Relaxed crystal structures

KCuTiSe2S (Cmcm), relaxed in r2SCAN:
{"group": "Cmcm", "cell": {"a": 3.707, "b": 14.469, "c": 9.676}, "sites": [["K", "4c", 0, 0.7398, 0.25], ["Cu", "4c", 0, 0.4663, 0.25], ["Ti", "4a", 0, 0, 0], ["Se", "8f", 0, 0.3779, 0.0445], ["S", "4c", 0, 0.0568, 0.25]]}

CuScTiSe2S2 (P4122), relaxed in r2SCAN:
{"group": "P4_122", "cell": {"a": 7.413, "c": 10.355}, "sites": [["Sc", "4a", 0, 0.2673, 0], ["Ti", "4b", 0.5, 0.2623, 0], ["Cu", "4c", 0.2674, 0.2674, 0.375], ["Se", "8d", -0.015, 0.2604, 0.2578], ["S", "8d", 0.5065, 0.2652, 0.2384]]}

K2CuVSe4 (Fddd), relaxed in r2SCAN:
{"group": "Fddd", "origin": 2, "cell": {"a": 5.557, "b": 13.401, "c": 23.966}, "sites": [["V", "8a", 0.125, 0.125, 0.125], ["Cu", "8b", 0.625, 0.125, 0.125], ["K", "16g", 0.125, 0.125, 0.4449], ["Se", "32h", 0.8892, 0.2248, 0.1807]]}

Cu2Ge2WSe4S4 (P-42m), relaxed in r2SCAN:
{"group": "P-42m", "cell": {"a": 5.315, "c": 11.355}, "sites": [["W", "1a", 0, 0, 0], ["Cu", "2e", 0.5, 0, 0], ["Ge", "2f", 0.5, 0, 0.5], ["S", "4n", 0.2397, 0.2397, 0.1159], ["Se", "4n", 0.2495, 0.2495, 0.6315]]}

K6Cu3MnTa2Se4S8 (Fddd), relaxed in r2SCAN:
{"group": "Fddd", "origin": 2, "cell": {"a": 16.83, "b": 13.229, "c": 23.081}, "sites": [["Mn", "8a", 0.125, 0.125, 0.125], ["Cu", "8b", 0.625, 0.125, 0.125], ["Cu", "16e", 0.2938, 0.125, 0.125], ["Ta", "16e", 0.4599, 0.125, 0.125], ["K", "16g", 0.125, 0.125, 0.942], ["K", "32h", 0.2889, 0.1216, 0.4463], ["Se", "32h", 0.0465, 0.224, 0.1819], ["S", "32h", 0.3797, 0.2242, 0.181], ["S", "32h", 0.7103, 0.2255, 0.1803]]}

K6Cu3MnTa2Se4S8 (Fddd), relaxed in r2SCANh:
{"group": "Fddd", "origin": 2, "cell": {"a": 16.867, "b": 13.262, "c": 23.057}, "sites": [["Mn", "8a", 0.125, 0.125, 0.125], ["Cu", "8b", 0.625, 0.125, 0.125], ["Cu", "16e", 0.2937, 0.125, 0.125], ["Ta", "16e", 0.46, 0.125, 0.125], ["K", "16g", 0.125, 0.125, 0.9418], ["K", "32h", 0.2888, 0.1216, 0.4461], ["Se", "32h", 0.046, 0.2242, 0.1825], ["S", "32h", 0.3803, 0.2238, 0.181], ["S", "32h", 0.7107, 0.2252, 0.1802]]}

Rb6Cu3MnTa2Se4S8 (Fddd), relaxed in r2SCAN:
{"group": "Fddd", "origin": 2, "cell": {"a": 16.931, "b": 13.663, "c": 23.956}, "sites": [["Mn", "8a", 0.125, 0.125, 0.125], ["Cu", "8b", 0.625, 0.125, 0.125], ["Cu", "16e", 0.2943, 0.125, 0.125], ["Ta", "16e", 0.4601, 0.125, 0.125], ["Rb", "16g", 0.125, 0.125, 0.9432], ["Rb", "32h", 0.2891, 0.1221, 0.4471], ["Se", "32h", 0.0461, 0.22, 0.1797], ["S", "32h", 0.3798, 0.2203, 0.1791], ["S", "32h", 0.71, 0.2218, 0.1783]]}

Cs6Cu3MnTa2Se4S8 (Fddd), relaxed in r2SCAN:
{"group": "Fddd", "origin": 2, "cell": {"a": 17.053, "b": 14.275, "c": 25.097}, "sites": [["Mn", "8a", 0.125, 0.125, 0.125], ["Cu", "8b", 0.625, 0.125, 0.125], ["Cu", "16e", 0.2948, 0.125, 0.125], ["Ta", "16e", 0.4603, 0.125, 0.125], ["Cs", "16g", 0.125, 0.125, 0.9446], ["Cs", "32h", 0.2893, 0.1225, 0.4482], ["Se", "32h", 0.0458, 0.2152, 0.177], ["S", "32h", 0.3799, 0.2157, 0.1766], ["S", "32h", 0.7099, 0.2171, 0.1759]]}

Cs6Cu3FeTa2Se4S8 (Fddd), relaxed in r2SCAN:
{"group": "Fddd", "origin": 2, "cell": {"a": 16.976, "b": 14.332, "c": 24.903}, "sites": [["Fe", "8a", 0.125, 0.125, 0.125], ["Cu", "8b", 0.625, 0.125, 0.125], ["Cu", "16e", 0.2925, 0.125, 0.125], ["Ta", "16e", 0.4599, 0.125, 0.125], ["Cs", "16g", 0.125, 0.125, 0.9433], ["Cs", "32h", 0.29, 0.1215, 0.4473], ["Se", "32h", 0.045, 0.2131, 0.1801], ["S", "32h", 0.3792, 0.2154, 0.177], ["S", "32h", 0.71, 0.2168, 0.1763]]}

Cs2CuMnSe2S2 (Fdd2), relaxed in r2SCAN:
{"group": "Fdd2", "cell": {"a": 14.005, "b": 24.875, "c": 5.717}, "sites": [["Cu", "8a", 0, 0, 0], ["Mn", "8a", 0, 0, 0.519], ["Cs", "16b", -0.0024, 0.321, 0.0198], ["Se", "16b", 0.0893, 0.0528, 0.2769], ["S", "16b", 0.0881, 0.952, 0.7408]]}

Rb6Cu3Mn2TaSe4S8 (Fddd), relaxed in r2SCAN:
{"group": "Fddd", "origin": 2, "cell": {"a": 16.894, "b": 13.5, "c": 23.756}, "sites": [["Ta", "8a", 0.125, 0.125, 0.125], ["Cu", "8b", 0.625, 0.125, 0.125], ["Cu", "16e", 0.2905, 0.125, 0.125], ["Mn", "16e", 0.4608, 0.125, 0.125], ["Rb", "16g", 0.125, 0.125, 0.9463], ["Rb", "32h", 0.2951, 0.1281, 0.4448], ["S", "32h", 0.0448, 0.2222, 0.1792], ["Se", "32h", 0.3809, 0.2217, 0.1794], ["S", "32h", 0.7145, 0.2147, 0.1764]]}

Rb6Cu3MnTa2Se4S8 (Fddd), relaxed in r2SCAN:
{"group": "Fddd", "origin": 2, "cell": {"a": 5.636, "b": 41.05, "c": 23.992}, "sites": [["Mn", "8a", 0.125, 0.125, 0.125], ["Cu", "8b", 0.625, 0.125, 0.125], ["Ta", "16f", 0.125, 0.4584, 0.125], ["Cu", "16f", 0.125, 0.9583, 0.125], ["Rb", "16g", 0.125, 0.125, 0.9445], ["Rb", "32h", 0.1251, 0.4587, 0.9466], ["Se", "32h", 0.8916, 0.1569, 0.1796], ["S", "32h", 0.883, 0.4902, 0.1785], ["S", "32h", 0.3669, 0.4265, 0.1787]]}

Rb6Cu3MnTa2Se4S8 (Fddd), relaxed in r2SCAN:
{"group": "Fddd", "origin": 2, "cell": {"a": 18.37, "b": 13.036, "c": 23.175}, "sites": [["Cu", "8a", 0.125, 0.125, 0.125], ["Mn", "8b", 0.625, 0.125, 0.125], ["Cu", "16e", 0.3122, 0.125, 0.125], ["Ta", "16e", 0.4636, 0.125, 0.125], ["Rb", "16g", 0.125, 0.125, 0.9444], ["Rb", "32h", 0.2887, 0.0928, 0.4431], ["Se", "32h", 0.0308, 0.1996, 0.1832], ["S", "32h", 0.3912, 0.2218, 0.1823], ["S", "32h", 0.7101, 0.2293, 0.1776]]}
